Relaxed crystal structures

PbBPO5 (P3121), relaxed in HSE06:
{"group": "P3_121", "cell": {"a": 6.952, "c": 6.882}, "sites": [["Pb", "3a", 0.3871, 0, "1/3"], ["B", "3a", 0.9021, 0, "1/3"], ["P", "3b", 0.3987, 0, "5/6"], ["O", "3b", 0.9573, 0, "5/6"], ["O", "6c", 0.1385, 0.5803, 0.3085], ["O", "6c", 0.1453, 0.3305, 0.0388]]}

B2O3 (Fdd2), relaxed in HSE06:
{"group": "Fdd2", "cell": {"a": 4.759, "b": 14.942, "c": 7.336}, "sites": [["B", "16b", 0.0125, 0.0834, 0.054], ["O", "16b", 0.1516, 0.0947, 0.2156], ["O", "8a", 0, 0, -0.0186]]}

B2O3 (Cc), relaxed in HSE06:
{"group": "Cc", "cell": {"a": 4.782, "b": 28.669, "c": 4.378, "beta": 123.1}, "sites": [["B", "4a", -0.2729, 0.02, -0.0465], ["B", "4a", 0, 0.0996, 0.118], ["B", "4a", 0.0406, 0.1411, 0.6421], ["B", "4a", 0.0626, 0.2283, 0.6342], ["O", "4a", -0.3424, 0.0155, 0.2165], ["O", "4a", -0.1364, 0.0599, -0.079], ["O", "4a", 0.0542, 0.104, 0.4574], ["O", "4a", 0.0818, 0.1352, 0.9746], ["O", "4a", -0.0272, 0.1846, 0.4941], ["O", "4a", 0.3651, 0.2342, 0.9546]]}

B2O3 (Cc), relaxed in HSE06:
{"group": "Cc", "cell": {"a": 4.693, "b": 56.411, "c": 4.379, "beta": 122.22}, "sites": [["B", "4a", 0, 0.0103, 0], ["B", "4a", 0.0291, 0.1116, 0.517], ["B", "4a", 0.0384, 0.1321, 0.022], ["B", "4a", 0.238, 0.261, 0.8689], ["B", "4a", 0.238, 0.4488, 0.3516], ["B", "4a", 0.2432, 0.4285, 0.8546], ["B", "4a", 0.2568, 0.3053, 0.859], ["B", "4a", 0.2907, 0.3266, 0.3781], ["O", "4a", 0.0665, 0.0079, 0.7329], ["O", "4a", 0.0971, 0.1138, 0.2508], ["O", "4a", 0.1063, 0.1296, 0.7562], ["O", "4a", 0.1685, 0.4465, 0.0072], ["O", "4a", 0.173, 0.4306, 0.5098], ["O", "4a", 0.2178, 0.3084, 0.5286], ["O", "4a", 0.2399, 0.3242, 0.0419], ["O", "4a", 0.3257, 0.2833, 0.0063], ["O", "4a", 0.3693, 0.4693, 0.54], ["O", "4a", 0.3857, 0.4084, 0.0495], ["O", "4a", 0.4146, 0.3472, 0.5651], ["O", "4a", 0.4368, 0.2421, 0.0499]]}

B2O3 (Cm), relaxed in HSE06:
{"group": "Cm", "cell": {"a": 4.385, "b": 50.179, "c": 4.637, "beta": 122.06}, "sites": [["B", "4b", 0.1726, 0.0251, 0.0738], ["B", "4b", 0.6377, 0.0491, 0.601], ["B", "4b", 0.4781, 0.0944, 0.7231], ["B", "4b", -0.0253, 0.1174, 0.226], ["B", "4b", 0.118, 0.1638, 0.118], ["B", "4b", 0.6372, 0.1878, 0.6024], ["B", "4b", 0.6279, 0.2376, 0.573], ["O", "2a", 0.0488, 0, -0.038], ["O", "4b", 0.497, 0.029, 0.3682], ["O", "4b", 0.9719, 0.0465, 0.8882], ["O", "4b", 0.4422, 0.0716, 0.5472], ["O", "4b", 0.7451, 0.0969, 1.0582], ["O", "4b", 0.2417, 0.1147, 0.5608], ["O", "4b", -0.0684, 0.1407, 0.0565], ["O", "4b", 0.4539, 0.1665, 0.403], ["O", "4b", 0.9674, 0.1844, 0.8936], ["O", "4b", 0.4907, 0.2126, 0.524], ["O", "4b", 0.9467, 0.241, 0.5903]]}

B2O3 (R32), relaxed in HSE06:
{"group": "R32", "cell": {"a": 12.354, "c": 5.178}, "sites": [["B", "18f", 0.2283, 0.1157, 0.0556], ["O", "9d", 0.1321, 0, 0], ["O", "9d", 0.7814, 0, 0], ["O", "9e", 0.4601, 0, 0.5]]}

PbB6O10 (C2/c), relaxed in HSE06:
{"group": "C2/c", "cell": {"a": 27.785, "b": 4.371, "c": 6.802, "beta": 103.21}, "sites": [["Pb", "4e", 0, 0.2688, 0.25], ["B", "8f", 0.0894, 0.7603, 0.2071], ["B", "8f", 0.1368, 0.2679, 0.2501], ["B", "8f", 0.2271, 0.2683, 0.2471], ["O", "8f", 0.0434, 0.6678, 0.1265], ["O", "8f", 0.0972, 0.0757, 0.2363], ["O", "8f", 0.1301, 0.5747, 0.2683], ["O", "8f", 0.1818, 0.1495, 0.2461], ["O", "8f", 0.2338, 0.5777, 0.2487]]}

PbB6O10 (C2), relaxed in r2SCAN:
{"group": "C2", "cell": {"a": 6.459, "b": 4.36, "c": 13.856, "beta": 95.73}, "sites": [["Pb", "2a", 0, 0, 0], ["B", "4c", 0.162, 0.5377, 0.1772], ["B", "4c", 0.1757, 0.0454, 0.2721], ["B", "4c", 0.2363, 0.0427, 0.4538], ["O", "4c", 0.1531, 0.8561, 0.1924], ["O", "4c", 0.1632, 0.355, 0.2585], ["O", "4c", 0.1674, 0.446, 0.0855], ["O", "4c", 0.2081, 0.9224, 0.3627], ["O", "4c", 0.2407, 0.3536, 0.4671]]}

B2O3 (Fmm2), relaxed in r2SCAN:
{"group": "Fmm2", "cell": {"a": 6.215, "b": 7.582, "c": 4.355}, "sites": [["B", "8c", 0, 0.1657, 0.119], ["O", "8c", 0, 0.1899, 0.4303], ["O", "4a", 0, 0, -0.0019]]}

PbB26O40 (C2), relaxed in HSE06:
{"group": "C2", "cell": {"a": 7.078, "b": 4.368, "c": 51.003, "beta": 91.28}, "sites": [["Pb", "2a", 0, 0, 0], ["B", "4c", 0.139, 0.5166, 0.0464], ["B", "4c", 0.1426, 0.0246, 0.0717], ["B", "4c", 0.2206, 0.0216, 0.1201], ["B", "4c", 0.2239, 0.5216, 0.1445], ["B", "4c", 0.1581, 0.5215, 0.1929], ["B", "4c", 0.162, 0.0215, 0.2173], ["B", "4c", 0.2424, 0.0219, 0.2657], ["B", "4c", 0.2517, 0.5219, 0.2902], ["B", "4c", 0.2121, 0.5222, 0.3392], ["B", "4c", 0.2105, 0.0222, 0.364], ["B", "4c", 0.2378, 0.0223, 0.4133], ["B", "4c", 0.2446, 0.5223, 0.4382], ["B", "4c", 0.2487, 0.5223, 0.4876], ["O", "4c", 0.1658, 0.4274, 0.0218], ["O", "4c", 0.1202, 0.833, 0.0506], ["O", "4c", 0.1248, 0.332, 0.0681], ["O", "4c", 0.1811, 0.9046, 0.0959], ["O", "4c", 0.2398, 0.3301, 0.1236], ["O", "4c", 0.2419, 0.8301, 0.1411], ["O", "4c", 0.1909, 0.4043, 0.1687], ["O", "4c", 0.1398, 0.83, 0.1963], ["O", "4c", 0.1425, 0.33, 0.2138], ["O", "4c", 0.2024, 0.9043, 0.2415], ["O", "4c", 0.2592, 0.3306, 0.2691], ["O", "4c", 0.266, 0.8306, 0.2866], ["O", "4c", 0.231, 0.4043, 0.3147], ["O", "4c", 0.2031, 0.8314, 0.3428], ["O", "4c", 0.2024, 0.3314, 0.3603], ["O", "4c", 0.2252, 0.9042, 0.3886], ["O", "4c", 0.2417, 0.3316, 0.417], ["O", "4c", 0.2463, 0.8316, 0.4345], ["O", "4c", 0.2461, 0.4041, 0.4629], ["O", "4c", 0.2489, 0.8316, 0.4913]]}

PbB26O40 (C2), relaxed in HSE06:
{"group": "C2", "cell": {"a": 7.512, "b": 4.367, "c": 41.47, "beta": 98.22}, "sites": [["Pb", "2a", 0, 0.53, 0], ["B", "4c", 0.1917, 0.0278, 0.4878], ["B", "4c", 0.0445, 0.6981, 0.4416], ["B", "4c", 0.3247, 0.8021, 0.4172], ["B", "4c", 0.0106, 0.3021, 0.3711], ["B", "4c", 0.2907, 0.1982, 0.3467], ["B", "4c", 0.1436, 0.5279, 0.3005], ["B", "4c", 0.0269, 0.0279, 0.2761], ["B", "4c", -0.1202, 0.6981, 0.2299], ["B", "4c", 0.16, 0.802, 0.2055], ["B", "4c", -0.1545, 0.3025, 0.1594], ["B", "4c", 0.1268, 0.2003, 0.1354], ["B", "4c", 0.005, 0.5335, 0.0864], ["B", "4c", -0.0767, 0.0275, 0.0563], ["O", "4c", 0.1978, 0.3394, 0.4921], ["O", "4c", 0.0597, 0.9211, 0.4647], ["O", "4c", 0.3862, 0.0376, 0.4374], ["O", "4c", 0.1701, 0.6497, 0.4214], ["O", "4c", -0.0824, 0.1865, 0.3942], ["O", "4c", 0.1651, 0.1497, 0.3669], ["O", "4c", -0.0509, 0.5377, 0.3509], ["O", "4c", 0.2755, 0.4212, 0.3236], ["O", "4c", 0.1374, 0.8395, 0.2962], ["O", "4c", 0.0331, 0.3395, 0.2804], ["O", "4c", -0.105, 0.9212, 0.253], ["O", "4c", 0.2214, 0.0377, 0.2257], ["O", "4c", 0.0055, 0.6495, 0.2097], ["O", "4c", -0.2471, 0.1866, 0.1825], ["O", "4c", -0.0001, 0.1496, 0.1552], ["O", "4c", -0.2158, 0.5386, 0.1393], ["O", "4c", 0.1129, 0.4294, 0.1129], ["O", "4c", -0.0067, 0.8445, 0.0823], ["O", "4c", -0.0753, 0.3445, 0.0621], ["O", "4c", -0.1405, 0.9356, 0.0263]]}

PbB26O40 (C2), relaxed in HSE06:
{"group": "C2", "cell": {"a": 7.53, "b": 4.371, "c": 50.951, "beta": 92.11}, "sites": [["Pb", "2a", 0, 0, 0], ["B", "4c", -0.1212, 0.5072, 0.0453], ["B", "4c", -0.111, 0.0153, 0.0708], ["B", "4c", -0.0897, -0.0051, 0.1197], ["B", "4c", 0.1672, 0.2426, 0.1443], ["B", "4c", 0.1651, 0.256, 0.1934], ["B", "4c", 0.1717, 0.756, 0.2179], ["B", "4c", 0.1989, 0.7448, 0.267], ["B", "4c", 0.455, -0.0049, 0.2915], ["B", "4c", 0.4508, 0.007, 0.3406], ["B", "4c", 0.4559, 0.507, 0.3652], ["B", "4c", 0.4821, 0.4962, 0.4142], ["B", "4c", 0.7385, 0.7455, 0.4387], ["B", "4c", 0.7375, 0.7551, 0.4878], ["O", "4c", -0.1566, 0.4177, 0.0208], ["O", "4c", -0.1007, 0.8237, 0.0496], ["O", "4c", -0.0993, 0.3235, 0.0672], ["O", "4c", -0.1395, 0.9027, 0.0951], ["O", "4c", 0.0621, 0.1638, 0.1231], ["O", "4c", 0.3169, 0.4126, 0.141], ["O", "4c", 0.1313, 0.1448, 0.1688], ["O", "4c", 0.1758, 0.5659, 0.1968], ["O", "4c", 0.1805, 0.0659, 0.2145], ["O", "4c", 0.1514, 0.6449, 0.2425], ["O", "4c", 0.3499, 0.9161, 0.2703], ["O", "4c", 0.6042, 0.1664, 0.2882], ["O", "4c", 0.4194, 0.8958, 0.316], ["O", "4c", 0.4609, 0.317, 0.344], ["O", "4c", 0.4646, 0.817, 0.3618], ["O", "4c", 0.4347, 0.3959, 0.3897], ["O", "4c", 0.6329, 0.6678, 0.4175], ["O", "4c", 0.8872, 0.9182, 0.4354], ["O", "4c", 0.7042, 0.6436, 0.4632], ["O", "4c", 0.7407, 0.0653, 0.4912]]}
